Relaxed structures: P63/mmc RhTe(10-10) on Fd-3m ZnGa2O4(100)

3 cells of RhTe(10-10) on 2 of ZnGa2O4(100), with [0001] along [011]; the film is strained by +3.4% and −2.1% in the plane and −0.4% along its normal. The learned potential PET-MAD placed the film on the substrate, for up to three pairs of terminations. DFT then relaxed up to 6 Å on each side of the interface, with the rest of the substrate held and the rest of the film rigid, and the same atoms of each slab alone.

The interface (36 Ga, 72 O, 24 Rh, 24 Te and 18 Zn atoms), relaxed in r2SCAN+rVV10:
174
Lattice="5.8848 0 0 0 11.7696 0 0 0 46.08" pbc="T T F"
O 1.43 2.676 6.78
O 4.224 3.878 6.8
O 1.43 8.561 6.78
O 4.224 9.763 6.8
Ga 5.842 3.439 7.143
Ga 5.842 9.323 7.143
Zn 2.922 2.997 7.836
Zn 2.922 8.882 7.836
O 5.827 1.24 8.938
O 0.058 4.543 8.889
O 5.827 7.125 8.938
O 0.058 10.428 8.889
Ga 1.42 0.058 9.14
O 2.95 1.308 9.062
O 2.896 4.616 9.144
Ga 4.431 5.833 9.086
Ga 1.42 5.943 9.14
O 2.95 7.192 9.062
O 2.896 10.501 9.144
Ga 4.431 11.718 9.086
Zn 0.006 2.873 10.067
Zn 0.006 8.758 10.067
O 4.273 5.873 11.045
O 4.273 11.758 11.045
O 1.605 0.027 11.074
Ga 2.963 1.48 11.099
Ga 2.927 4.418 11.117
O 1.605 5.912 11.074
Ga 2.963 7.365 11.099
Ga 2.927 10.302 11.117
O 1.61 2.937 11.196
O 4.279 2.945 11.193
O 1.61 8.822 11.196
O 4.279 8.83 11.193
Zn 5.872 0.001 12.182
Zn 5.872 5.886 12.182
O 2.942 1.605 13.094
O 2.942 4.279 13.094
O 2.942 7.49 13.094
O 2.942 10.164 13.094
Ga 1.471 2.942 13.188
Ga 4.414 2.942 13.188
Ga 1.471 8.827 13.188
Ga 4.414 8.827 13.188
O 0 1.605 13.283
O 0 4.279 13.283
O 0 7.49 13.283
O 0 10.164 13.283
Zn 2.942 0 14.229
Zn 2.942 5.885 14.229
O 1.337 2.942 15.174
O 4.548 2.942 15.174
O 1.337 8.827 15.174
O 4.548 8.827 15.174
Ga 0 1.471 15.269
Ga 0 4.414 15.269
Ga 0 7.356 15.269
Ga 0 10.298 15.269
O 1.337 0 15.364
O 4.548 0 15.364
O 1.337 5.885 15.364
O 4.548 5.885 15.364
Zn 2.942 2.942 16.309
Zn 2.942 8.827 16.309
Ga 1.471 0 17.35
Ga 4.414 0 17.35
O 0 1.337 17.255
O 0 4.548 17.255
Ga 1.471 5.885 17.35
Ga 4.414 5.885 17.35
O 0 7.222 17.255
O 0 10.433 17.255
O 2.942 1.337 17.445
O 2.942 4.548 17.445
O 2.942 7.222 17.445
O 2.942 10.433 17.445
Zn 0 2.942 18.39
Zn 0 8.827 18.39
O 1.605 0 19.335
O 4.279 0 19.335
O 1.605 5.885 19.335
O 4.279 5.885 19.335
Ga 2.942 1.471 19.43
Ga 2.942 4.414 19.43
Ga 2.942 7.356 19.43
Ga 2.942 10.298 19.43
O 1.605 2.942 19.525
O 4.279 2.942 19.525
O 1.605 8.827 19.525
O 4.279 8.827 19.525
Zn 0.001 5.902 20.444
Zn 5.884 11.742 20.466
O 2.948 1.598 21.418
O 2.95 4.285 21.416
O 2.929 7.489 21.434
O 2.928 10.165 21.437
O 0.042 1.611 21.543
Ga 1.497 2.938 21.494
Ga 4.426 2.936 21.469
O 0.042 4.275 21.53
Ga 1.464 8.837 21.518
Ga 4.405 8.828 21.518
O 0.019 7.497 21.574
O 0.006 10.152 21.612
Zn 2.954 0.001 22.619
Zn 2.964 5.876 22.602
O 4.589 2.949 23.414
O 4.639 0.015 23.547
Ga 5.847 1.436 23.483
O 1.297 2.95 23.496
Ga 5.855 4.451 23.453
O 4.657 5.881 23.536
Ga 5.854 7.311 23.53
O 1.238 8.813 23.539
O 4.538 8.788 23.511
Ga 5.809 10.324 23.614
O 1.324 0.033 23.847
O 1.342 5.846 23.869
Zn 2.958 2.935 24.587
Zn 2.89 8.761 24.631
O 3.24 1.408 25.647
O 3.352 4.483 25.596
Ga 2.057 0.026 25.69
Ga 2.071 5.772 25.744
O 3.046 10.291 25.72
O 2.641 7.473 25.986
Te 5.801 2.705 26.55
Te 5.2 10.584 26.66
Te 5.245 6.627 26.79
Rh 3.997 1.121 27.612
Rh 4.013 4.36 27.615
Rh 1.021 4.75 27.744
Rh 0.974 0.662 27.805
Rh 3.445 8.338 27.955
Rh 0.378 8.601 28.245
Te 2.254 2.706 28.882
Te 2.053 10.427 28.972
Te 1.893 6.68 29.113
Te 4.88 0.749 30.061
Te 4.831 4.595 30.092
Te 4.657 8.559 30.207
Rh 0.406 10.439 31.121
Rh 0.393 2.678 31.291
Rh 3.33 2.671 31.319
Rh 3.3 6.539 31.317
Rh 0.325 6.661 31.254
Rh 3.358 10.595 31.289
Te 1.836 0.708 32.442
Te 1.836 4.631 32.442
Te 1.836 8.554 32.442
Te 4.78 2.668 33.569
Te 4.78 6.591 33.569
Te 4.78 10.514 33.569
Rh 0.362 0.704 34.755
Rh 3.307 0.706 34.754
Rh 0.362 4.627 34.755
Rh 3.307 4.629 34.754
Rh 0.362 8.55 34.755
Rh 3.307 8.552 34.754
Te 1.838 2.666 35.829
Te 1.838 6.589 35.829
Te 1.838 10.512 35.829
Te 4.782 0.703 37.088
Te 4.782 4.626 37.088
Te 4.782 8.549 37.088
Rh 0.441 2.659 38.033
Rh 3.234 2.667 38.032
Rh 0.441 6.582 38.033
Rh 3.234 6.59 38.032
Rh 0.441 10.505 38.033
Rh 3.234 10.514 38.032
Te 1.838 0.703 39.281
Te 1.838 4.626 39.281
Te 1.838 8.55 39.281

The strained slab of P63/mmc RhTe(10-10) alone (24 Rh and 24 Te atoms), relaxed in r2SCAN+rVV10:
48
Lattice="5.8848 0 0 0 11.7696 0 0 0 25.6" pbc="T T F"
Te 4.704 2.625 6.572
Te 4.704 6.548 6.572
Te 4.704 10.471 6.572
Rh 0.237 0.664 7.806
Rh 3.286 0.662 7.805
Rh 0.237 4.587 7.806
Rh 3.286 4.586 7.805
Rh 0.237 8.51 7.806
Rh 3.286 8.509 7.805
Te 1.762 2.625 8.744
Te 1.762 6.548 8.744
Te 1.762 10.471 8.744
Te 4.704 0.664 9.982
Te 4.704 4.588 9.982
Te 4.704 8.511 9.982
Rh 0.285 2.626 11.079
Rh 3.238 2.627 11.08
Rh 0.285 6.55 11.079
Rh 3.238 6.55 11.08
Rh 0.285 10.473 11.079
Rh 3.238 10.473 11.08
Te 1.761 0.665 12.236
Te 1.761 4.588 12.236
Te 1.761 8.512 12.236
Te 4.706 2.625 13.363
Te 4.706 6.548 13.363
Te 4.706 10.472 13.363
Rh 0.287 0.661 14.55
Rh 3.232 0.663 14.548
Rh 0.287 4.585 14.55
Rh 3.232 4.586 14.548
Rh 0.287 8.508 14.55
Rh 3.232 8.509 14.548
Te 1.763 2.623 15.623
Te 1.763 6.546 15.623
Te 1.763 10.47 15.623
Te 4.707 0.66 16.883
Te 4.707 4.583 16.883
Te 4.707 8.507 16.883
Rh 0.366 2.616 17.828
Rh 3.159 2.624 17.827
Rh 0.366 6.54 17.828
Rh 3.159 6.548 17.827
Rh 0.366 10.463 17.828
Rh 3.159 10.471 17.827
Te 1.763 0.661 19.075
Te 1.763 4.584 19.075
Te 1.763 8.507 19.075

The interface (36 Ga, 72 O, 24 Rh, 24 Te and 18 Zn atoms), relaxed in r2SCAN+rVV10:
174
Lattice="5.8848 0 0 0 11.7696 0 0 0 46.08" pbc="T T F"
O 1.332 3.342 6.656
O 1.332 9.227 6.656
O 4.409 5.254 7.044
O 4.409 11.139 7.044
Ga 5.814 4.226 7.127
Ga 5.814 10.111 7.127
Zn 2.412 2.984 8.123
Zn 2.412 8.868 8.123
Ga 4.343 5.882 8.845
Ga 4.343 11.767 8.845
O 5.83 1.241 8.973
O 5.83 7.126 8.973
O 2.846 1.336 9.062
O 0.041 4.487 9.06
O 2.846 7.221 9.062
O 0.041 10.371 9.06
O 2.821 4.586 9.199
O 2.821 10.471 9.199
Ga 1.335 0.024 9.289
Ga 1.335 5.909 9.289
Zn 5.871 2.815 10.126
Zn 5.871 8.7 10.126
O 4.246 0.009 11.005
O 4.246 5.894 11.005
O 1.597 0.03 11.167
Ga 2.969 1.47 11.157
O 1.618 2.926 11.241
O 4.271 2.94 11.241
Ga 2.954 4.426 11.157
O 1.597 5.915 11.167
Ga 2.969 7.355 11.157
O 1.618 8.811 11.241
O 4.271 8.825 11.241
Ga 2.954 10.311 11.157
Zn 5.804 0 12.201
Zn 5.804 5.884 12.201
O 2.942 1.605 13.136
O 2.942 4.279 13.136
O 2.942 7.49 13.136
O 2.942 10.164 13.136
Ga 1.471 2.942 13.231
Ga 4.414 2.942 13.231
Ga 1.471 8.827 13.231
Ga 4.414 8.827 13.231
O 0 1.605 13.326
O 0 4.279 13.326
O 0 7.49 13.326
O 0 10.164 13.326
Zn 2.942 0 14.271
Zn 2.942 5.885 14.271
O 1.337 2.942 15.217
O 4.548 2.942 15.217
O 1.337 8.827 15.217
O 4.548 8.827 15.217
Ga 0 1.471 15.312
Ga 0 4.414 15.312
Ga 0 7.356 15.312
Ga 0 10.298 15.312
O 1.337 0 15.407
O 4.548 0 15.407
O 1.337 5.885 15.407
O 4.548 5.885 15.407
Zn 2.942 2.942 16.352
Zn 2.942 8.827 16.352
O 0 1.337 17.297
O 0 4.548 17.297
O 0 7.222 17.297
O 0 10.433 17.297
Ga 1.471 0 17.392
Ga 4.414 0 17.392
Ga 1.471 5.885 17.392
Ga 4.414 5.885 17.392
O 2.942 1.337 17.487
O 2.942 4.548 17.487
O 2.942 7.222 17.487
O 2.942 10.433 17.487
Zn 0 2.942 18.433
Zn 0 8.827 18.433
O 1.605 0 19.378
O 4.279 0 19.378
O 1.605 5.885 19.378
O 4.279 5.885 19.378
Ga 2.942 1.471 19.473
Ga 2.942 4.414 19.473
Ga 2.942 7.356 19.473
Ga 2.942 10.298 19.473
O 1.605 2.942 19.568
O 4.279 2.942 19.568
O 1.605 8.827 19.568
O 4.279 8.827 19.568
Zn 5.883 0.009 20.481
Zn 0 5.839 20.511
O 2.954 1.596 21.475
O 2.954 4.28 21.479
O 2.938 7.493 21.458
Ga 1.478 8.825 21.538
Ga 4.402 8.83 21.513
O 2.931 10.173 21.464
O 0.015 1.606 21.61
Ga 1.485 2.948 21.553
Ga 4.423 2.954 21.562
O 0.008 7.505 21.557
O 0.018 10.162 21.591
O 0.02 4.257 21.677
Zn 2.998 5.9 22.661
Zn 2.967 11.753 22.652
Ga 0.008 1.405 23.543
O 1.343 2.863 23.517
Ga 5.819 7.307 23.471
O 4.54 8.813 23.477
Ga 5.827 10.32 23.517
O 4.646 0 23.627
O 4.58 2.897 23.603
O 4.649 5.864 23.646
O 1.254 8.838 23.552
Ga 0.018 4.43 23.713
O 1.351 6.002 23.769
O 1.33 11.724 23.922
Zn 2.953 2.711 24.649
Zn 2.912 8.69 24.677
O 0.495 4.419 25.581
O 2.978 7.082 25.727
O 3.21 10.29 25.664
Ga 1.547 5.974 25.766
Ga 1.962 11.627 25.828
O 2.462 1.619 26.072
Te 5.576 8.438 26.653
Te 5.075 0.625 26.909
Te 4.585 4.441 26.921
Rh 3.691 6.854 27.743
Rh 3.818 10.127 27.697
Rh 0.86 10.535 27.769
Rh 3.236 2.378 28.101
Rh 0.698 6.48 28.058
Rh 0.144 2.649 28.357
Te 2.031 8.512 28.989
Te 1.837 4.448 29.123
Te 1.634 0.672 29.231
Te 4.639 6.511 30.183
Te 4.596 10.343 30.205
Te 4.457 2.535 30.356
Rh 0.172 4.418 31.278
Rh 3.087 0.513 31.432
Rh 0.107 0.605 31.394
Rh 3.137 4.564 31.417
Rh 0.182 8.428 31.385
Rh 3.104 8.423 31.428
Te 1.61 2.534 32.566
Te 1.61 6.458 32.566
Te 1.61 10.381 32.566
Te 4.554 0.571 33.693
Te 4.554 4.495 33.693
Te 4.554 8.418 33.693
Rh 0.135 2.531 34.879
Rh 3.081 2.533 34.878
Rh 0.135 6.454 34.879
Rh 3.081 6.456 34.878
Rh 0.135 10.377 34.879
Rh 3.081 10.379 34.878
Te 1.612 0.569 35.953
Te 1.612 4.493 35.953
Te 1.612 8.416 35.953
Te 4.555 2.53 37.212
Te 4.555 6.453 37.212
Te 4.555 10.376 37.212
Rh 0.214 0.563 38.157
Rh 3.007 0.571 38.156
Rh 0.214 4.486 38.157
Rh 3.007 4.494 38.156
Rh 0.214 8.409 38.157
Rh 3.007 8.417 38.156
Te 1.611 2.53 39.405
Te 1.611 6.453 39.405
Te 1.611 10.376 39.405
